Relaxed structures from a DFT study of F on O's site next to Si on Hf's site in HfO2 (P21/c); at a 3-fold site of O

They can include metastable forms, forms that only their symmetry keeps from distorting, and reference structures, such as a clean host or a free molecule. Many lattices were held, and may come from another functional. Learned potentials proposed many of the starting structures, and made any amorphous part.

A supercell with the defect (1 F, 31 Hf, 63 O and 1 Si atoms, charge +1), relaxed in r2SCAN:
96
Lattice="1.7293 0 -10.4475 9.3624 0 5.2101 -5.1136 -10.3633 0.0068" pbc="T T T"
O 1.934 -0.914 -10.004
F -1.325 -8.622 -9.652
Hf 0.409 -2.351 -9.341
O -0.78 -6.078 -8.627
O 4.134 -0.877 -8.615
Si 2.545 -0.192 -8.483
O 1.013 -9.019 -7.959
O 1.045 -3.831 -7.917
O 1.547 -6.504 -7.729
O 1.624 -1.347 -7.614
O -1.815 -9.627 -7.138
O 3.379 -4.292 -7.03
Hf -0.036 -5.401 -6.736
Hf 5.088 -5.389 -6.747
Hf 5.095 -0.218 -6.736
Hf -2.896 -8.039 -6.377
Hf 2.187 -7.978 -6.302
Hf 7.32 -2.795 -6.317
Hf 2.205 -2.859 -6.227
O -1.195 -6.958 -6.057
O 3.864 -6.842 -6.011
O 3.908 -1.708 -5.981
O 5.659 -8.863 -5.598
O 0.611 -9.119 -5.338
O 0.624 -3.953 -5.303
O 5.75 -3.898 -5.348
O 1.088 -6.463 -5.105
O 6.252 -6.397 -5.142
O 6.25 -1.257 -5.113
O 1.08 -1.272 -5.049
O -2.158 -8.705 -4.483
O 2.961 -8.687 -4.441
O 2.961 -3.493 -4.389
O 8.068 -3.47 -4.44
Hf 4.717 -7.63 -4.202
Hf -0.478 -7.568 -4.137
Hf -0.481 -2.369 -4.073
Hf 4.677 -2.378 -4.123
Hf -3.34 -10.158 -3.701
Hf 1.763 -10.151 -3.697
Hf 1.769 -5.01 -3.69
Hf 6.884 -4.961 -3.724
O -1.661 -6.075 -3.409
O 3.482 -6.096 -3.417
O 3.467 -0.904 -3.381
O 8.568 -0.93 -3.355
O 5.493 -9.284 -2.966
O 0.199 -9.039 -2.729
O 0.202 -3.858 -2.711
O 5.316 -3.88 -2.73
O 5.779 -6.622 -2.544
O 0.66 -6.518 -2.494
O 5.791 -1.345 -2.493
O 0.654 -1.323 -2.384
O -2.596 -9.46 -1.813
O 2.526 -9.466 -1.822
O 2.518 -4.314 -1.806
O 7.605 -4.332 -1.801
Hf 4.242 -5.43 -1.558
Hf -0.905 -5.382 -1.527
Hf 4.218 -0.211 -1.522
Hf 9.293 -0.239 -1.508
Hf 1.317 -7.983 -1.099
Hf 1.369 -2.841 -1.098
Hf 6.426 -2.819 -1.078
O -2.073 -6.883 -0.767
O 3.023 -6.885 -0.814
O 3.03 -1.696 -0.779
O 8.144 -1.722 -0.771
O 4.881 -9.087 -0.232
O -0.258 -9.08 -0.111
O -0.232 -3.859 -0.106
O 4.843 -3.912 -0.113
O 0.243 -6.403 0.12
O 5.375 -6.438 0.064
O 5.343 -1.243 0.12
O 2.069 -8.641 0.785
O 7.178 -3.465 0.806
O 2.062 -3.449 0.807
Hf 3.788 -7.537 1.04
Hf -1.271 -7.512 1.091
Hf 3.751 -2.347 1.09
Hf 0.897 -10.131 1.524
Hf 5.985 -4.955 1.499
Hf 0.894 -4.942 1.543
O 2.61 -6.045 1.804
O 7.715 -0.862 1.833
O 4.473 -9.033 2.382
O 4.439 -3.828 2.494
O 4.918 -6.507 2.683
O 4.845 -1.314 2.705
O 1.607 -9.486 3.403
O 6.753 -4.295 3.396
Hf 8.483 -0.133 3.743
Hf 5.556 -7.955 4.039
O 7.351 -1.7 4.441

A supercell with the defect (1 F, 31 Hf, 63 O and 1 Si atoms, charge +1), relaxed in HSE06:
96
Lattice="1.7293 0 -10.4475 9.3624 0 5.2101 -5.1136 -10.3633 0.0068" pbc="T T T"
O 1.915 -0.909 -9.979
F -1.309 -8.622 -9.671
Hf 0.403 -2.348 -9.341
O -0.786 -6.086 -8.615
O 4.114 -0.896 -8.596
Si 2.529 -0.196 -8.469
O 1.023 -9.019 -7.969
O 1.058 -3.831 -7.928
O 1.537 -6.501 -7.724
O 1.61 -1.341 -7.591
O -1.816 -9.62 -7.149
O 3.39 -4.276 -7.047
Hf -0.04 -5.402 -6.739
Hf 5.083 -5.391 -6.747
Hf 5.084 -0.22 -6.737
Hf -2.896 -8.041 -6.375
Hf 2.19 -7.979 -6.304
Hf 7.322 -2.795 -6.319
Hf 2.211 -2.863 -6.225
O -1.206 -6.945 -6.044
O 3.855 -6.829 -5.995
O 3.898 -1.694 -5.96
O 5.666 -8.857 -5.606
O 5.761 -3.895 -5.357
O 0.62 -9.119 -5.349
O 0.639 -3.955 -5.314
O 1.077 -6.467 -5.101
O 6.239 -6.394 -5.137
O 6.239 -1.258 -5.105
O 1.066 -1.273 -5.032
O -2.15 -8.719 -4.496
O 2.971 -8.705 -4.462
O 8.078 -3.483 -4.46
O 2.974 -3.512 -4.407
Hf 4.715 -7.632 -4.206
Hf -0.483 -7.568 -4.139
Hf -0.489 -2.366 -4.069
Hf 4.673 -2.378 -4.121
Hf -3.335 -10.157 -3.699
Hf 1.768 -10.151 -3.7
Hf 1.775 -5.014 -3.695
Hf 6.891 -4.959 -3.729
O -1.669 -6.087 -3.396
O 3.473 -6.114 -3.402
O 3.455 -0.92 -3.362
O 8.557 -0.947 -3.332
O 5.491 -9.287 -2.964
O 0.21 -9.042 -2.739
O 0.217 -3.861 -2.723
O 5.328 -3.886 -2.739
O 5.769 -6.628 -2.539
O 0.65 -6.517 -2.49
O 5.779 -1.345 -2.485
O 0.64 -1.323 -2.368
O 2.535 -9.451 -1.841
O -2.586 -9.445 -1.829
O 2.532 -4.304 -1.828
O 7.618 -4.314 -1.821
Hf 4.24 -5.436 -1.562
Hf -0.908 -5.38 -1.531
Hf 4.213 -0.213 -1.521
Hf 9.284 -0.239 -1.5
Hf 1.323 -7.984 -1.103
Hf 1.38 -2.85 -1.107
Hf 6.431 -2.821 -1.079
O -2.08 -6.864 -0.757
O 3.013 -6.87 -0.798
O 3.02 -1.683 -0.763
O 8.128 -1.703 -0.748
O 4.889 -9.086 -0.236
O -0.247 -9.074 -0.122
O -0.22 -3.85 -0.116
O 4.857 -3.91 -0.122
O 0.234 -6.398 0.125
O 5.361 -6.439 0.071
O 5.329 -1.242 0.129
O 2.08 -8.659 0.764
O 2.078 -3.472 0.783
O 7.19 -3.483 0.786
Hf 3.782 -7.535 1.041
Hf -1.27 -7.505 1.088
Hf 3.743 -2.346 1.09
Hf 0.9 -10.129 1.522
Hf 5.988 -4.953 1.497
Hf 0.899 -4.939 1.541
O 2.598 -6.061 1.822
O 7.701 -0.878 1.855
O 4.484 -9.031 2.377
O 4.449 -3.83 2.485
O 4.909 -6.503 2.689
O 4.828 -1.313 2.712
O 1.617 -9.467 3.384
O 6.766 -4.274 3.376
Hf 8.476 -0.132 3.746
Hf 5.56 -7.951 4.035
O 7.337 -1.68 4.462

A supercell with the defect (1 F, 31 Hf, 63 O and 1 Si atoms, charge +1), relaxed in PBEsol:
96
Lattice="1.7293 0 -10.4475 9.3624 0 5.2101 -5.1136 -10.3633 0.0068" pbc="T T T"
O 1.932 -0.914 -10.015
F -1.326 -8.632 -9.652
Hf 0.412 -2.346 -9.34
O -0.782 -6.079 -8.627
O 4.146 -0.879 -8.615
Si 2.551 -0.18 -8.489
O 1.017 -9.019 -7.955
O 1.045 -3.83 -7.915
O 1.546 -6.505 -7.731
O 1.62 -1.349 -7.62
O -1.807 -9.624 -7.133
O 3.38 -4.294 -7.03
Hf -0.034 -5.406 -6.736
Hf 5.091 -5.394 -6.748
Hf 5.103 -0.225 -6.733
Hf -2.901 -8.041 -6.376
Hf 2.185 -7.984 -6.303
Hf 7.32 -2.801 -6.318
Hf 2.204 -2.863 -6.229
O -1.198 -6.957 -6.055
O 3.863 -6.845 -6.014
O 3.908 -1.71 -5.983
O 5.656 -8.867 -5.592
O 0.612 -9.121 -5.334
O 0.625 -3.954 -5.301
O 5.751 -3.9 -5.346
O 1.087 -6.461 -5.108
O 6.251 -6.397 -5.145
O 1.08 -1.27 -5.055
O 6.251 -1.256 -5.114
O -2.157 -8.701 -4.483
O 2.959 -8.681 -4.439
O 2.962 -3.491 -4.389
O 8.07 -3.468 -4.439
Hf 4.716 -7.622 -4.202
Hf -0.476 -7.563 -4.136
Hf -0.477 -2.364 -4.073
Hf 4.678 -2.373 -4.123
Hf -3.342 -10.153 -3.704
Hf 1.76 -10.145 -3.697
Hf 1.766 -5.004 -3.691
Hf 6.882 -4.956 -3.724
O -1.663 -6.073 -3.408
O 3.481 -6.092 -3.419
O 3.467 -0.9 -3.384
O 8.567 -0.925 -3.357
O 5.491 -9.273 -2.957
O 0.199 -9.037 -2.726
O 0.201 -3.858 -2.709
O 5.316 -3.877 -2.728
O 5.778 -6.618 -2.545
O 0.659 -6.519 -2.497
O 5.791 -1.345 -2.495
O 0.655 -1.325 -2.392
O -2.596 -9.462 -1.816
O 2.527 -9.468 -1.82
O 2.519 -4.315 -1.808
O 7.607 -4.333 -1.802
Hf 4.244 -5.434 -1.559
Hf -0.904 -5.389 -1.525
Hf 4.219 -0.216 -1.523
Hf 9.296 -0.243 -1.507
Hf 1.314 -7.988 -1.099
Hf 1.366 -2.847 -1.1
Hf 6.425 -2.823 -1.079
O -2.076 -6.887 -0.765
O 3.021 -6.886 -0.815
O 3.028 -1.698 -0.781
O 8.143 -1.725 -0.772
O 4.881 -9.088 -0.225
O -0.258 -9.083 -0.109
O -0.232 -3.864 -0.103
O 4.844 -3.913 -0.111
O 0.241 -6.404 0.119
O 5.374 -6.438 0.062
O 5.343 -1.243 0.117
O 2.069 -8.638 0.786
O 7.18 -3.464 0.805
O 2.064 -3.449 0.805
Hf 3.789 -7.531 1.041
Hf -1.27 -7.51 1.092
Hf 3.755 -2.345 1.089
Hf 0.896 -10.128 1.523
Hf 5.983 -4.951 1.498
Hf 0.89 -4.938 1.542
O 2.608 -6.042 1.802
O 7.715 -0.859 1.831
O 4.471 -9.031 2.387
O 4.44 -3.828 2.495
O 4.916 -6.508 2.68
O 4.85 -1.317 2.704
O 1.609 -9.49 3.405
O 6.753 -4.298 3.396
Hf 8.485 -0.139 3.742
Hf 5.551 -7.961 4.037
O 7.352 -1.705 4.439

A supercell with the defect (1 F, 31 Hf, 63 O and 1 Si atoms, charge +1), relaxed in RPBE:
96
Lattice="1.7293 0 -10.4475 9.3624 0 5.2101 -5.1136 -10.3633 0.0068" pbc="T T T"
O 1.966 -0.921 -10.042
F -1.36 -8.644 -9.606
Hf 0.421 -2.35 -9.342
O -0.769 -6.061 -8.649
O 4.168 -0.838 -8.649
Si 2.568 -0.174 -8.506
O 1.001 -9.018 -7.944
O 1.027 -3.83 -7.903
O 1.56 -6.51 -7.735
O 1.644 -1.356 -7.647
O -1.821 -9.645 -7.108
O 3.359 -4.325 -6.998
Hf -0.032 -5.4 -6.732
Hf 5.096 -5.389 -6.749
Hf 5.106 -0.22 -6.735
Hf -2.897 -8.036 -6.378
Hf 2.184 -7.98 -6.298
Hf 7.323 -2.796 -6.315
Hf 2.202 -2.857 -6.229
O -1.172 -6.987 -6.084
O 3.88 -6.867 -6.041
O 3.93 -1.739 -6.016
O 5.649 -8.877 -5.582
O 0.598 -9.123 -5.322
O 0.607 -3.952 -5.288
O 5.739 -3.904 -5.337
O 6.268 -6.398 -5.151
O 1.102 -6.455 -5.109
O 1.099 -1.265 -5.072
O 6.268 -1.254 -5.121
O -2.178 -8.671 -4.455
O 2.942 -8.651 -4.402
O 2.939 -3.457 -4.355
O 8.054 -3.444 -4.406
Hf 4.716 -7.624 -4.199
Hf -0.473 -7.565 -4.134
Hf -0.471 -2.369 -4.078
Hf 4.681 -2.377 -4.125
Hf -3.344 -10.157 -3.706
Hf 1.757 -10.149 -3.693
Hf 1.764 -5.002 -3.682
Hf 6.879 -4.961 -3.72
O 3.5 -6.06 -3.445
O -1.644 -6.047 -3.434
O 3.49 -0.869 -3.416
O 8.587 -0.898 -3.392
O 5.493 -9.278 -2.966
O 0.184 -9.032 -2.715
O 0.181 -3.851 -2.694
O 5.303 -3.871 -2.72
O 5.791 -6.619 -2.554
O 0.672 -6.52 -2.497
O 5.808 -1.346 -2.5
O 0.676 -1.323 -2.407
O -2.614 -9.487 -1.79
O 2.508 -9.497 -1.786
O 7.581 -4.368 -1.765
O 2.493 -4.335 -1.767
Hf 4.243 -5.423 -1.556
Hf -0.905 -5.389 -1.52
Hf 4.221 -0.211 -1.523
Hf 9.306 -0.24 -1.52
Hf 1.312 -7.985 -1.092
Hf 1.353 -2.83 -1.085
Hf 6.425 -2.816 -1.076
O -2.062 -6.92 -0.782
O 3.042 -6.914 -0.846
O 8.173 -1.758 -0.811
O 3.048 -1.722 -0.808
O 4.868 -9.086 -0.226
O -0.273 -9.09 -0.098
O -0.248 -3.876 -0.091
O 4.826 -3.913 -0.103
O 0.252 -6.409 0.117
O 5.394 -6.434 0.052
O 5.361 -1.242 0.111
O 2.047 -8.604 0.823
O 2.033 -3.408 0.847
O 7.158 -3.431 0.84
Hf 3.794 -7.536 1.036
Hf -1.273 -7.521 1.097
Hf 3.757 -2.347 1.089
Hf 0.897 -10.134 1.526
Hf 5.982 -4.955 1.499
Hf 0.89 -4.945 1.546
O 2.633 -6.01 1.769
O 7.74 -0.829 1.795
O 4.456 -9.033 2.39
O 4.425 -3.824 2.503
O 4.932 -6.515 2.672
O 4.868 -1.319 2.697
O 1.586 -9.525 3.442
O 6.728 -4.333 3.432
Hf 8.491 -0.138 3.737
Hf 5.548 -7.964 4.04
O 7.38 -1.738 4.406
